Relaxed crystal structures

NiGaV3Se8 (R3m), relaxed in r2SCAN:
{"group": "R3m", "cell": {"a": 7.233, "c": 17.884}, "sites": [["Ni", "3a", 0, 0, 0], ["Ga", "3a", 0, 0, 0.3799], ["V", "9b", 0.1435, 0.8565, 0.8438], ["Se", "3a", 0, 0, 0.2439], ["Se", "3a", 0, 0, 0.7518], ["Se", "9b", 0.1521, 0.8479, 0.0923], ["Se", "9b", 0.1671, 0.8329, 0.5907]]}

NiFeVO4 (Imma), relaxed in r2SCAN:
{"group": "Imma", "cell": {"a": 5.796, "b": 5.891, "c": 8.376}, "sites": [["Fe", "4e", 0, 0.25, 0.8803], ["Ni", "4b", 0, 0, 0.5], ["V", "4c", 0.25, 0.25, 0.25], ["O", "8h", 0, 0.4832, 0.2532], ["O", "8i", 0.2604, 0.25, 0.0125]]}

NiFe2VO6 (Pc), relaxed in r2SCAN:
{"group": "Pn", "cell": {"a": 8.696, "b": 4.948, "c": 5.416, "beta": 122.33}, "sites": [["Fe", "2a", 0.355, -0.0058, 0.065], ["Fe", "2a", 0.8683, 0.503, 0.0457], ["V", "2a", 0.149, 0.0076, 0.4444], ["Ni", "2a", 0.658, 0.4997, 0.435], ["O", "2a", 0.2544, 0.2994, 0.7218], ["O", "2a", 0.4131, 0.8482, 0.739], ["O", "2a", 0.0993, 0.8606, 0.7317], ["O", "2a", 0.7482, 0.8111, 0.7448], ["O", "2a", 0.9087, 0.352, 0.7403], ["O", "2a", 0.6057, 0.3147, 0.7516]]}

NiFe2VO6 (R32), relaxed in r2SCAN:
{"group": "R32", "cell": {"a": 4.976, "c": 27.422}, "sites": [["V", "6c", 0, 0, 0.0495], ["Ni", "6c", 0, 0, 0.3004], ["Fe", "6c", 0, 0, 0.1974], ["Fe", "6c", 0, 0, 0.447], ["O", "9d", 0.7115, 0, 0], ["O", "9e", 0.6918, 0, 0.5], ["O", "18f", 0.3235, 0.0128, 0.2507]]}

NiFe2VO6 (P21), relaxed in r2SCAN:
{"group": "P2_1", "cell": {"a": 8.629, "b": 4.981, "c": 5.384, "beta": 121.37}, "sites": [["V", "2a", 0.1365, 0.995, 0.2171], ["Ni", "2a", 0.1504, 0.476, 0.7044], ["Fe", "2a", 0.6501, 0.471, 0.1686], ["Fe", "2a", 0.6335, -0.0301, 0.6782], ["O", "2a", 0.2497, 0.2803, 0.4972], ["O", "2a", 0.3953, 0.8186, 0.486], ["O", "2a", 0.1033, 0.8316, 0.504], ["O", "2a", 0.2486, 0.1663, 0.0212], ["O", "2a", 0.0795, 0.6485, 0.0009], ["O", "2a", 0.4076, 0.6234, 0.0066]]}

NiFe2VO6 (C2), relaxed in r2SCAN:
{"group": "C2", "cell": {"a": 8.595, "b": 5.007, "c": 9.573, "beta": 107.26}, "sites": [["Ni", "4c", 0.0464, 0, 0.1455], ["V", "4c", 0.2926, 0.0128, 0.8941], ["Fe", "4c", 0.1944, -0.0052, 0.5873], ["Fe", "4c", 0.4471, -0.0022, 0.3384], ["O", "2a", 0, 0.6728, 0], ["O", "4c", 0.1697, 0.1588, -0.0003], ["O", "2b", 0, 0.1939, 0.5], ["O", "4c", 0.3469, 0.1497, 0.5007], ["O", "4c", 0.2511, 0.302, 0.7551], ["O", "4c", 0.4028, 0.8532, 0.7578], ["O", "4c", 0.1023, 0.8476, 0.7516]]}

NiFe2VO6 (P21), relaxed in r2SCAN:
{"group": "P2_1", "cell": {"a": 8.585, "b": 5.013, "c": 5.447, "beta": 122.86}, "sites": [["V", "2a", 0.1593, 0.995, 0.2089], ["Fe", "2a", 0.1477, 0.4913, 0.6778], ["Fe", "2a", 0.6416, 0.4909, 0.179], ["Ni", "2a", 0.6521, 0.9938, 0.7069], ["O", "2a", 0.2493, 0.2941, 0.4954], ["O", "2a", 0.3903, 0.8503, 0.4822], ["O", "2a", 0.0935, 0.8385, 0.4927], ["O", "2a", 0.2464, 0.1752, 0.0023], ["O", "2a", 0.0781, 0.653, -0.0113], ["O", "2a", 0.3998, 0.6423, -0.0087]]}
